Relaxed structures from a DFT study of gaseous Ge(SH)2; name: bis(sulfanyl)germanium

They can include metastable forms and fragments. An ion may have rearranged or come apart. Learned potentials proposed many of the starting structures.

The neutral form of Ge(SH)2 (1 Ge, 2 H and 2 S atoms, singlet), relaxed in ωB97X-D3(BJ):
5
pbc="F F F"
Ge -0.505 -0.666 -0.157
S 1.697 -0.426 -0.02
H 1.94 -1.719 -0.275
S -0.901 1.475 0.268
H -2.231 1.336 0.184

The cation of Ge(SH)2 (1 Ge, 2 H and 2 S atoms, charge +1, doublet), relaxed in ωB97X-D3(BJ):
5
pbc="F F F"
Ge -0.282 -0.38 -0.015
S 1.847 -0.541 -0.142
H 1.834 -1.881 -0.272
S -1.057 1.602 0.197
H -2.341 1.2 0.232

The anion of Ge(SH)2 (1 Ge, 2 H and 2 S atoms, charge -1, doublet), relaxed in ωB97X-D3(BJ):
5
pbc="F F F"
Ge -1.054 -0.624 -0.996
S 1.186 -1.167 -0.519
H 1.671 0.081 -0.569
S -1.189 1.168 0.524
H -0.614 0.542 1.56
